Relaxed structures: C2/m SrBi2O4(100) on F-43m GaP(110)

3 cells of SrBi2O4(100) on 4 of GaP(110), with [011] along [1-10]; the film is strained by +4.0% and +2.3% in the plane and −2.0% along its normal. The learned potential PET-MAD placed the film on the substrate, for up to three pairs of terminations. DFT then relaxed up to 6 Å on each side of the interface, with the rest of the substrate held and the rest of the film rigid, and the same atoms of each slab alone.

The interface (24 Bi, 40 Ga, 48 O, 40 P and 12 Sr atoms), relaxed in r2SCAN+rVV10:
164
Lattice="7.6854 0 0 0 10.8689 0 0 0 50.4" pbc="T T F"
P 3.837 1.202 7.092
P 7.679 1.202 7.092
P 3.837 6.637 7.092
P 7.679 6.637 7.092
Ga 1.916 2.338 7.692
Ga 5.758 2.338 7.692
Ga 1.916 7.773 7.692
Ga 5.758 7.773 7.692
Ga -0.001 0.001 9.142
Ga 3.842 0.001 9.142
Ga -0.001 5.435 9.142
Ga 3.842 5.435 9.142
P 1.919 4.078 9.228
P 5.762 4.078 9.228
P 1.919 9.512 9.228
P 5.762 9.512 9.228
P -0.001 1.336 11.119
P 3.842 1.336 11.119
P -0.001 6.77 11.119
P 3.842 6.77 11.119
Ga 1.922 2.704 11.156
Ga 5.765 2.704 11.156
Ga 1.922 8.138 11.156
Ga 5.765 8.138 11.156
Ga 0 0 13.055
Ga 3.843 0 13.055
P 1.921 4.076 13.055
P 5.764 4.076 13.055
Ga 0 5.434 13.055
Ga 3.843 5.434 13.055
P 1.921 9.51 13.055
P 5.764 9.51 13.055
P 0 1.359 14.976
P 3.843 1.359 14.976
Ga 1.921 2.717 14.976
Ga 5.764 2.717 14.976
P 0 6.793 14.976
P 3.843 6.793 14.976
Ga 1.921 8.152 14.976
Ga 5.764 8.152 14.976
Ga 0 0 16.898
Ga 3.843 0 16.898
P 1.921 4.076 16.898
P 5.764 4.076 16.898
Ga 0 5.434 16.898
Ga 3.843 5.434 16.898
P 1.921 9.51 16.898
P 5.764 9.51 16.898
P 0 1.359 18.819
P 3.843 1.359 18.819
Ga 1.921 2.717 18.819
Ga 5.764 2.717 18.819
P 0 6.793 18.819
P 3.843 6.793 18.819
Ga 1.921 8.152 18.819
Ga 5.764 8.152 18.819
P 1.91 4.076 20.741
P 5.769 4.086 20.736
Ga 3.834 5.424 20.721
P 5.771 9.487 20.749
Ga 3.846 10.85 20.714
Ga 0.007 10.852 20.711
Ga 0.002 5.457 20.788
P 1.924 9.483 20.76
P 0.004 1.404 22.613
P 3.849 1.416 22.599
Ga 1.919 2.772 22.712
Ga 5.782 2.772 22.696
P 3.833 6.793 22.663
Ga 1.881 8.129 22.717
Ga 5.787 8.103 22.677
P 0.001 6.734 22.798
Ga 7.66 10.53 24.104
Ga 3.828 10.55 24.092
Ga 3.88 5.041 24.187
P 1.956 3.921 24.745
P 5.805 3.91 24.735
P 1.908 9.428 24.718
P 5.729 9.379 24.667
Ga 0.015 5.303 24.772
O 7.655 5.948 26.559
Bi 1.783 7.051 27.336
Bi 4.127 3.317 27.563
Bi 5.823 7.313 27.619
Bi 6.776 10.635 27.558
O 7.639 8.439 27.739
O 4.955 1.19 27.805
Bi 0.701 3.46 27.812
O 2.28 4.891 27.893
Bi 3.231 10.778 27.914
O 5.095 9.39 28.045
O 2.376 2.086 28.052
O 2.176 7.422 29.318
O 7.366 0.167 29.439
O 4.759 3.729 29.435
O 5.906 6.986 29.617
O 0.535 3.614 29.818
O 3.196 10.76 29.911
Sr 2.568 4.949 30.518
Sr 0.07 8.525 30.485
Sr 5.171 1.308 30.566
Sr 1.254 1.279 30.928
Sr 6.327 4.865 30.943
Sr 3.829 8.474 30.873
O 3.215 2.66 31.59
O 0.655 6.274 31.588
O 5.781 9.847 31.584
O 6.756 2.442 32.076
O 4.194 6.065 32.076
O 1.632 9.688 32.076
Bi 3.235 2.641 33.591
Bi 0.673 6.264 33.591
Bi 5.797 9.887 33.591
O 3.978 0.46 33.669
O 1.467 1.411 33.711
O 1.417 4.083 33.669
O 6.591 5.034 33.711
O 6.54 7.706 33.669
O 4.029 8.657 33.711
Bi 7.359 2.868 33.974
Bi 4.797 6.491 33.974
Bi 2.235 10.114 33.974
Bi 4.864 1.088 36.832
Bi 2.302 4.711 36.832
Bi 7.426 8.334 36.832
O 3.073 2.542 37.095
O 0.56 3.494 37.139
O 0.511 6.165 37.095
O 5.684 7.117 37.139
O 5.635 9.788 37.095
O 3.122 10.74 37.139
Bi 1.302 1.319 37.213
Bi 6.426 4.942 37.213
Bi 3.864 8.565 37.213
O 5.466 1.513 38.729
O 2.905 5.136 38.729
O 0.343 8.759 38.729
O 1.318 1.32 39.228
O 6.441 4.943 39.228
O 3.88 8.566 39.228
Sr 3.29 2.705 39.904
Sr 0.729 6.327 39.904
Sr 5.852 9.95 39.904
Sr 7.048 2.649 40.281
Sr 4.486 6.272 40.281
Sr 1.924 9.895 40.281
O 3.912 0.428 40.98
O 1.35 4.051 40.98
O 6.474 7.674 40.98
O 7.443 0.205 41.422
O 4.881 3.828 41.422
O 2.319 7.451 41.422
Bi 3.864 0.397 42.989
O 2.061 1.837 42.998
O 7.234 2.777 43.048
Bi 1.302 4.02 42.989
O 7.185 5.46 42.998
O 4.672 6.4 43.048
Bi 6.425 7.643 42.989
O 4.623 9.083 42.998
O 2.11 10.023 43.048
Bi 0.333 0.618 43.313
Bi 5.457 4.24 43.313
Bi 2.895 7.864 43.313

The strained slab of C2/m SrBi2O4(100) alone (24 Bi, 48 O and 12 Sr atoms), relaxed in r2SCAN+rVV10:
84
Lattice="7.6854 0 0 0 10.8689 0 0 0 30.24" pbc="T T F"
Bi 4.191 3.334 7.204
Bi 1.629 6.957 7.204
Bi 6.753 10.58 7.204
O 4.99 1.181 7.491
O 2.473 2.119 7.548
Bi 0.672 3.563 7.55
O 2.428 4.804 7.491
O 7.597 5.742 7.548
Bi 5.796 7.187 7.55
O 7.552 8.427 7.491
O 5.035 9.365 7.548
Bi 3.234 10.809 7.55
O 7.351 0.134 9.083
O 4.789 3.757 9.083
O 2.228 7.38 9.083
O 0.627 3.532 9.552
O 5.751 7.155 9.552
O 3.189 10.778 9.552
Sr 5.177 1.312 10.239
Sr 2.615 4.935 10.239
Sr 0.053 8.558 10.239
Sr 1.25 1.256 10.627
Sr 6.373 4.88 10.627
Sr 3.812 8.502 10.627
O 3.227 2.647 11.3
O 0.665 6.27 11.3
O 5.788 9.893 11.3
O 6.758 2.445 11.791
O 4.196 6.068 11.791
O 1.634 9.691 11.791
Bi 3.237 2.643 13.306
Bi 0.675 6.266 13.306
Bi 5.799 9.889 13.306
O 3.98 0.462 13.384
O 1.469 1.414 13.427
O 1.419 4.085 13.384
O 6.592 5.037 13.427
O 6.542 7.708 13.384
O 4.031 8.66 13.427
Bi 7.361 2.87 13.69
Bi 4.799 6.493 13.69
Bi 2.237 10.116 13.69
Bi 4.866 1.09 16.547
Bi 2.304 4.713 16.547
Bi 7.427 8.336 16.547
O 3.075 2.544 16.811
O 0.513 6.167 16.811
O 5.637 9.79 16.811
Bi 1.304 1.321 16.928
O 0.562 3.497 16.854
Bi 6.428 4.944 16.928
O 5.685 7.12 16.854
Bi 3.866 8.567 16.928
O 3.124 10.743 16.854
O 5.468 1.516 18.444
O 2.906 5.139 18.444
O 0.345 8.762 18.444
O 1.319 1.323 18.943
O 6.443 4.946 18.943
O 3.881 8.569 18.943
Sr 3.292 2.707 19.619
Sr 0.73 6.33 19.619
Sr 5.854 9.953 19.619
Sr 7.049 2.651 19.996
Sr 4.488 6.274 19.996
Sr 1.926 9.897 19.996
O 3.914 0.431 20.696
O 1.352 4.054 20.696
O 6.476 7.677 20.696
O 7.444 0.207 21.137
O 4.883 3.83 21.137
O 2.321 7.453 21.137
Bi 3.865 0.399 22.704
O 2.063 1.839 22.713
Bi 1.304 4.022 22.704
O 7.187 5.462 22.713
Bi 6.427 7.645 22.704
O 4.625 9.085 22.713
O 7.236 2.779 22.763
O 4.674 6.402 22.763
O 2.112 10.025 22.763
Bi 0.335 0.62 23.028
Bi 5.458 4.243 23.028
Bi 2.897 7.866 23.028
